Relaxed surfaces of CaTi4N6 (C2/m)

Miller indices refer to the conventional cell with roughly a = 17.0 Å, b = 3.0 Å, c = 5.2 Å, beta = 107.2°. A slab's termination, or an adsorbate's site, needn't be the most stable one. Unless it was free, the lattice is the bulk crystal's, which may come from another functional.

A (311) slab (5 Ca, 30 N and 20 Ti atoms), relaxed in r2SCAN:
55
Lattice="6.007 0 0 0.1156 9.6176 0 0 0 24.3903" pbc="T T F"
N 2.91 3.228 7.352
Ca 1.74 5.301 7.547
N 6.008 3.383 7.684
N 5.924 0.513 7.786
Ti 1.433 2.133 7.797
Ti 4.445 2.263 7.834
N 2.944 0.499 7.924
N 3.014 7.36 8.019
N 6.089 7.36 8.042
Ti 1.521 8.713 8.043
Ti 4.514 8.699 8.034
N 1.402 1.991 9.764
N 4.457 2.051 9.823
Ti 6.033 7.138 9.931
N 4.529 8.731 9.947
Ti 5.937 0.745 10.016
Ti 2.897 0.825 9.99
Ca 6.021 3.97 9.953
Ti 3.046 7.061 9.959
N 1.516 8.763 9.983
N 1.509 5.851 10.174
N 4.553 5.903 10.263
N 5.872 0.512 11.922
N 2.925 0.552 11.999
Ca 4.447 2.512 12.195
Ti 1.523 5.726 12.185
Ti 4.513 5.786 12.206
N 2.981 7.313 12.155
N 6.029 7.329 12.235
Ti 1.48 8.917 12.206
Ti 4.497 8.856 12.185
N 5.969 4.473 12.392
N 3.022 4.513 12.468
N 4.457 8.739 14.128
N 1.494 8.791 14.216
Ca 2.873 1.055 14.437
Ti 5.997 4.2 14.4
Ti 2.957 4.28 14.374
N 1.487 5.879 14.408
N 4.481 5.912 14.444
Ti 5.964 7.581 14.431
Ti 2.978 7.504 14.459
N 1.485 3.034 14.627
N 4.437 2.974 14.568
Ti 1.482 5.93 16.347
N 2.921 7.282 16.349
Ti 4.496 5.943 16.356
N 5.996 7.283 16.371
N 5.951 4.526 16.467
Ti 4.449 2.762 16.556
Ti 1.454 2.892 16.593
N 2.97 4.512 16.605
N 2.887 1.642 16.706
Ca 1.263 9.341 16.843
N 5.984 1.797 17.038

A (40-1) slab (3 Ca, 18 N and 12 Ti atoms), relaxed in r2SCAN:
33
Lattice="3.038 0 0 1.519 11.25 0 0 0 24.9931" pbc="T T F"
N 1.519 3.406 7.521
Ti 3.038 4.633 7.745
N 1.519 6.126 7.901
N 1.519 8.943 8.218
Ti 3.038 7.711 8.264
Ca 3.038 10.68 8.844
N 3.038 1.369 9.322
Ti 1.519 2.698 9.262
N 3.038 4.266 9.645
Ti 1.519 5.879 9.996
N 3.038 7.099 10.094
N 3.038 10.972 11.24
Ti 3.038 0.974 11.271
N 1.519 2.519 11.558
Ti 3.038 4.017 11.915
N 1.519 5.343 11.903
Ca 3.038 7.211 12.497
N 1.519 9.078 13.09
Ti 3.038 10.404 13.078
N 3.038 0.652 13.435
Ti 1.519 2.197 13.722
N 3.038 3.449 13.753
N 3.038 7.322 14.899
Ti 1.519 8.542 14.997
N 3.038 10.155 15.349
Ti 3.038 0.473 15.731
N 1.519 1.803 15.671
Ca 3.038 3.741 16.149
Ti 3.038 6.71 16.729
N 1.519 5.478 16.775
N 1.519 8.295 17.092
Ti 3.038 9.788 17.248
N 1.519 11.015 17.473

A (100) slab (4 Ca, 24 N and 16 Ti atoms), relaxed in r2SCAN:
44
Lattice="6.007 0 0 2.9341 5.2417 0 0 0 31.1823" pbc="T T F"
Ca 0.033 0.019 7.809
N 6.002 1.713 9.266
N 4.427 4.4 9.266
N 7.509 4.402 9.267
N 3.002 1.76 9.359
Ti 5.971 3.501 10.079
Ti 1.533 0.898 10.297
Ti 4.459 0.906 10.255
Ti 2.969 3.449 10.255
N 7.478 2.635 11.518
N 5.952 5.238 11.518
N 0.041 0.024 11.613
N 4.504 2.64 11.551
Ti 7.479 4.384 12.819
Ti 5.979 1.741 12.911
Ti 3.019 1.77 12.863
Ti 4.439 4.367 12.911
N 4.481 0.872 13.773
N 2.949 3.484 13.773
N 1.541 0.903 13.859
N 6.008 3.522 13.853
Ca 3.053 0.022 15.591
Ca 1.51 2.653 15.591
N 3.022 1.772 17.323
N 7.496 4.394 17.329
N 6.089 1.803 17.409
N 4.548 4.433 17.409
Ti 1.544 0.905 18.32
Ti 4.59 0.934 18.271
Ti 3.057 3.549 18.271
Ti 6.025 3.532 18.364
N 0.059 0.035 19.631
N 4.522 2.651 19.57
N 3.091 0.04 19.664
N 1.545 2.678 19.664
Ti 3.03 1.776 20.885
Ti 6.11 1.769 20.928
Ti 4.528 4.468 20.928
Ti 7.533 4.416 21.104
N 1.561 0.915 21.823
N 4.568 0.961 21.916
N 3.07 3.517 21.916
N 5.995 3.514 21.915
Ca 4.53 2.655 23.374

A (11-2) slab (6 Ca, 36 N and 24 Ti atoms), relaxed in r2SCAN:
66
Lattice="7.9858 0 0 -2.8025 8.1362 0 0 0 26.6397" pbc="T T F"
N 0.38 6.269 7.524
Ti -1.129 5.24 7.905
N 5.178 4.015 7.978
N 1.871 1.953 8.213
Ti 3.544 2.831 8.275
N 3.265 6.359 8.565
Ti 1.588 5.511 8.698
N -0.109 4.036 8.982
Ca -0.242 8.032 9.031
N 4.563 1.65 9.297
Ti 6.205 2.855 9.301
N -1.729 6.191 9.403
Ti 4.42 5.322 9.488
Ti 1.126 2.576 9.776
N 2.836 3.884 9.76
N 7.379 1.641 10.227
Ca 3.159 7.946 10.245
N 1.066 6.254 10.465
Ti -0.632 5.218 10.739
N 5.703 3.769 10.91
Ti 3.931 2.39 11.102
N 2.294 1.419 11.196
N 3.914 5.955 11.379
Ti 2.226 4.997 11.654
N 0.529 3.689 11.835
Ti 6.866 2.292 12.003
N 5.105 1.304 12.203
Ca 0.703 7.67 12.437
Ti 5.008 4.954 12.534
N -1.187 5.91 12.462
N 3.365 3.578 12.724
Ti 1.65 2.23 12.878
N -0.024 1.263 13.211
N 1.635 5.719 13.355
Ti -0.039 4.753 13.688
N 6.232 3.405 13.843
Ti 4.589 2.028 14.033
N 2.799 1.073 14.105
Ca -1.894 7.449 14.129
N 4.492 5.679 14.364
Ti 2.731 4.691 14.563
N 1.082 3.294 14.731
Ti -0.615 1.986 14.912
N 5.683 1.027 15.188
N -0.683 5.563 15.37
Ti 5.666 4.593 15.464
N 3.894 3.213 15.657
Ti 2.244 1.765 15.827
N 0.545 0.728 16.101
N 2.218 5.342 16.339
Ca 3.635 7.173 16.322
N 6.761 3.099 16.806
Ti 0.485 4.407 16.791
Ti 5.177 1.661 17.079
N 3.34 0.792 17.163
Ti 3.392 4.128 17.266
N 5.034 5.333 17.27
Ca -0.949 7.086 17.536
N 1.721 2.947 17.584
Ti 0.023 1.472 17.869
N 6.332 0.623 18.001
Ti 6.053 4.151 18.291
N -0.26 5.029 18.353
N 4.419 2.968 18.589
Ti 2.74 1.742 18.661
N 1.231 0.713 19.043

A (20-1) slab (3 Ca, 18 N and 12 Ti atoms), relaxed in r2SCAN:
33
Lattice="3.038 0 0 1.519 8.5028 0 0 0 29.158" pbc="T T F"
N 1.519 5.615 7.556
Ti 3.038 4.631 7.985
N 1.519 3.008 8.514
Ti 3.038 1.786 9.04
N 1.519 0.395 9.373
Ca 1.519 7.007 9.456
N 3.038 5.071 9.954
Ti 1.519 3.953 10.523
N 3.038 2.31 10.873
Ti 1.519 0.681 11.309
N 1.519 8.086 11.793
N 1.519 4.075 12.461
Ti 3.038 2.934 12.925
N 1.519 1.385 13.349
Ti 1.519 8.388 13.711
N 3.038 7.199 14.306
Ca 1.519 5.279 14.579
N 3.038 3.36 14.852
Ti 1.519 2.171 15.447
N 3.038 0.671 15.809
Ti 3.038 7.625 16.233
N 1.519 6.484 16.697
N 1.519 2.472 17.365
Ti 3.038 1.375 17.849
N 3.038 8.249 18.285
Ti 1.519 6.606 18.635
N 3.038 5.488 19.204
Ca 1.519 3.552 19.702
N 3.038 1.661 19.785
Ti 1.519 0.269 20.118
N 1.519 7.551 20.644
Ti 3.038 5.928 21.173
N 1.519 4.944 21.602

A (112) slab (6 Ca, 36 N and 24 Ti atoms), relaxed in r2SCAN:
66
Lattice="7.9858 0 0 -0.4909 8.5913 0 0 0 25.4985" pbc="T T F"
N 0.21 0.207 7.435
Ti 1.812 1.189 7.716
N 3.445 2.454 7.747
N 6.666 4.768 7.849
Ca 0.754 6.612 7.912
Ti 5.107 3.625 8.006
N 2.321 8.398 8.416
N 6.126 2.159 8.64
Ti 4.461 0.881 8.701
N 1.492 4.552 8.716
Ti -0.158 3.609 8.777
Ti 7.405 0.527 9.06
N 1.072 1.864 9.386
N 5.17 8.112 9.35
Ti 2.618 3.372 9.502
N 4.498 4.199 9.692
Ca 6.221 5.991 9.846
N -0.017 7.689 10.167
Ti 1.71 8.569 10.362
N 3.932 1.386 10.463
N 7.285 3.822 10.605
Ti 5.65 2.778 10.696
Ti 4.592 8.372 11.193
N 2.877 7.37 11.265
N 6.748 1.182 11.434
Ti 0.415 2.512 11.543
N 2.174 3.503 11.541
Ca 3.951 5.234 11.839
N 5.661 6.986 12.073
Ti 7.418 8.007 12.073
N 1.569 0.775 12.193
Ti 3.258 2.129 12.381
N 4.962 3.098 12.452
N 0.572 6.723 13.047
Ti 2.276 7.692 13.118
N 4.457 0.455 13.306
Ti 6.102 1.814 13.426
N -0.127 2.835 13.426
Ca 1.584 4.587 13.66
N 3.361 6.318 13.957
Ti 5.12 7.309 13.956
N 7.264 0.048 14.064
N 2.658 2.451 14.233
Ti 0.943 1.449 14.305
Ti -0.115 7.043 14.803
N 6.235 5.999 14.893
N 1.603 8.435 15.035
Ti 3.825 1.252 15.137
N 5.551 2.132 15.331
Ca 7.299 3.83 15.652
N 1.037 5.622 15.806
Ti 2.916 6.449 15.997
N 0.365 1.709 16.148
N 4.463 7.957 16.113
Ti 6.607 0.702 16.439
Ti 5.693 6.212 16.721
Ti 1.565 0.349 16.798
N 4.043 5.269 16.783
N 7.394 7.662 16.859
N 3.214 1.423 17.083
Ti 0.427 6.196 17.492
Ca 4.781 3.209 17.586
N 6.855 5.052 17.65
Ti 4.214 0.041 17.782
N 2.09 7.367 17.751
N 5.816 1.023 18.063

A (80-3) slab (7 Ca, 42 N and 28 Ti atoms), relaxed in r2SCAN:
77
Lattice="3.038 0 0 1.519 27.5639 0 0 0 25.7493" pbc="T T F"
N 1.519 24.087 7.672
Ti 3.038 23.047 7.945
N 1.519 14.909 8.205
N 1.519 21.365 8.175
Ca 3.038 16.745 8.507
Ti 3.038 20.09 8.504
N 1.519 12.122 8.618
Ti 3.038 13.745 8.554
N 1.519 18.643 8.589
Ti 3.038 10.643 8.84
N 1.519 4.898 8.942
N 1.519 9.412 8.949
Ti 3.038 3.864 9.21
N 1.519 2.184 9.5
Ti 3.038 0.899 9.839
Ca 1.519 25.147 9.765
N 3.038 23.162 9.959
N 3.038 27.041 9.956
N 3.038 20.306 10.404
Ti 1.519 21.967 10.368
N 3.038 13.64 10.493
Ti 1.519 18.655 10.565
Ti 1.519 12.444 10.69
Ti 1.519 9.185 10.809
N 3.038 10.78 10.779
N 3.038 17.477 10.827
Ca 1.519 5.982 11.027
N 3.038 4.015 11.226
N 3.038 7.918 11.2
Ti 1.519 2.823 11.62
N 3.038 1.145 11.73
Ti 3.038 27.026 11.904
N 1.519 25.864 12.189
N 1.519 21.77 12.295
Ti 3.038 20.573 12.584
N 1.519 12.367 12.673
N 1.519 18.973 12.68
Ti 3.038 17.443 12.773
Ca 3.038 14.266 12.875
Ti 3.038 11.089 12.976
N 1.519 9.559 13.07
N 1.519 16.165 13.077
Ti 3.038 7.959 13.165
N 1.519 6.762 13.455
N 1.519 2.669 13.56
Ti 3.038 1.507 13.845
N 3.038 27.387 14.019
Ti 1.519 25.709 14.129
N 3.038 20.614 14.549
N 3.038 24.517 14.524
Ca 1.519 22.55 14.722
N 3.038 11.055 14.922
Ti 1.519 19.347 14.941
N 3.038 17.753 14.97
Ti 1.519 16.088 15.059
Ti 1.519 9.877 15.185
N 3.038 8.226 15.345
N 3.038 14.892 15.257
Ti 1.519 6.565 15.381
N 3.038 1.492 15.793
N 3.038 5.371 15.791
Ti 1.519 0.069 15.911
Ca 1.519 3.386 15.984
N 1.519 26.348 16.249
Ti 3.038 24.668 16.539
N 1.519 19.121 16.8
N 1.519 23.634 16.807
Ti 3.038 17.89 16.91
N 1.519 16.41 17.131
Ti 3.038 8.442 17.245
N 1.519 9.889 17.161
Ca 3.038 11.787 17.242
Ti 3.038 14.787 17.195
N 1.519 13.623 17.545
N 1.519 7.168 17.574
Ti 3.038 5.485 17.805
N 1.519 4.445 18.077

A (30-1) slab (5 Ca, 30 N and 20 Ti atoms), relaxed in r2SCAN:
55
Lattice="3.038 0 0 0 19.2579 0 0 0 24.1634" pbc="T T F"
N 0 11.994 7.472
N 0 1.932 7.566
N 0 9.182 7.694
Ti 1.519 10.808 7.74
Ti 1.519 0.879 7.762
N 0 6.453 7.836
Ti 1.519 7.688 7.815
Ca 1.519 13.809 7.897
N 0 18.443 7.879
N 0 15.7 8.104
Ti 1.519 17.149 8.119
Ca 0 2.856 9.715
Ti 0 6.09 9.675
N 1.519 10.569 9.666
N 1.519 0.869 9.782
N 1.519 7.691 9.757
Ti 0 9.362 9.779
N 1.519 4.803 9.984
N 1.519 17.24 10.028
Ti 0 15.578 10.077
Ti 0 18.901 10.103
N 1.519 14.387 10.258
N 0 9.151 11.752
Ti 1.519 4.72 11.947
N 0 6.319 11.958
Ti 1.519 7.856 11.965
N 0 18.573 12.008
Ca 1.519 11.038 12.082
N 0 3.503 12.156
Ti 1.519 14.219 12.199
N 0 15.756 12.206
Ti 1.519 17.356 12.217
N 0 12.925 12.411
N 1.519 7.689 13.906
Ti 0 3.175 14.061
N 1.519 4.836 14.136
Ti 0 6.497 14.086
N 1.519 17.272 14.179
N 1.519 1.949 14.381
Ti 0 12.714 14.385
N 1.519 14.385 14.406
Ca 0 19.22 14.448
N 1.519 11.507 14.497
Ti 0 15.986 14.489
Ti 1.519 4.927 16.044
N 0 6.376 16.059
N 0 3.632 16.284
Ca 1.519 8.267 16.266
Ti 1.519 14.388 16.349
N 0 15.623 16.328
Ti 1.519 1.939 16.402
Ti 1.519 11.267 16.424
N 0 12.893 16.47
N 0 0.885 16.598
N 0 10.082 16.692
